Relaxed point defects in Lu2O3 (Ia-3)

Each is one defect in a periodic cell, named by the atoms that it adds and removes. Nearby atoms may have rearranged, and its site needn't be the most stable one. Unless it was free, the lattice is the bulk crystal's, which may come from another functional.

One interstitial Be atom (BeLu32O48), relaxed in r2SCAN with the lattice free:
81
Lattice="-10.3812 -0.0389 -0.0014 -0.039 -10.4347 -0.0427 0.0014 0.0427 10.3731" pbc="T T T"
Lu -0.194 -5.287 0.063
Lu -7.764 -2.021 0.054
O -8.785 -3.882 0.919
O -6.691 -9.058 0.96
O -3.698 -6.573 0.952
O -1.488 -1.351 0.995
O -1.071 -8.955 1.296
O -9.415 -6.747 1.324
O -4.19 -3.758 1.309
O -3.881 -9.392 1.412
O -6.575 -6.213 1.37
O -6.168 -1.386 1.374
O -1.348 -4.154 1.495
O -9.048 -1.006 1.506
Lu -5.228 -7.82 2.217
Lu -0.009 -2.582 2.255
Lu -7.469 -10.377 2.606
Lu -8.126 -5.282 2.637
Lu -2.945 -5.216 2.587
Lu -2.281 -0.005 2.584
Lu -0.042 -7.841 2.898
Lu -5.196 -2.609 2.911
O -9.084 -9.44 3.704
O -1.367 -6.262 3.685
O -6.539 -4.205 3.688
O -3.856 -1.027 3.711
O -6.227 -8.952 3.79
O -4.196 -6.668 3.767
O -9.358 -3.798 3.784
O -1.047 -1.523 3.8
O -1.531 -9.115 4.112
O -8.941 -6.626 4.084
O -3.708 -3.85 4.128
O -6.671 -1.364 4.165
Lu -5.26 -10.431 5.131
Lu -2.652 -7.507 5.114
Lu -0.018 -0.065 5.137
Lu -10.346 -5.335 5.24
Lu -5.161 -5.196 5.16
Lu -7.802 -2.967 5.164
Lu -2.612 -2.285 5.181
Lu -7.928 -8.14 5.278
O -6.525 -6.638 5.976
O -3.777 -9.101 6.135
O -1.473 -3.875 6.202
O -8.917 -1.402 6.192
O -9.546 -9.167 6.471
O -1.157 -6.718 6.471
O -6.249 -3.801 6.545
O -4.22 -1.506 6.531
O -6.61 -9.446 6.61
O -3.858 -6.237 6.625
O -9.056 -4.142 6.608
O -1.379 -1.053 6.632
Lu -5.224 -7.835 7.353
Lu -7.586 -5.461 7.497
Lu -0.013 -2.6 7.453
Lu -2.289 -5.205 7.727
Lu -8.174 -0.002 7.75
Lu -2.947 -0.006 7.754
Lu -10.405 -7.878 7.893
Lu -5.25 -2.601 8.093
O -1.417 -9.43 8.844
O -6.205 -6.655 8.926
O -3.889 -4.154 8.852
O -6.55 -0.977 8.91
O -4.2 -8.934 8.963
O -1.067 -3.729 9.041
O -9.392 -1.433 9.034
O -8.995 -9.018 9.316
O -1.41 -6.575 9.285
O -3.762 -1.333 9.341
O -8.722 -5.579 9.355
O -6.755 -3.795 9.584
Be -7.993 -4.51 10.131
Lu -5.201 -10.358 10.317
Lu -0.085 -10.351 10.311
Lu -2.613 -8.151 10.295
Lu -7.812 -7.474 10.299
Lu -5.135 -5.237 10.308
Lu -2.628 -2.885 10.354
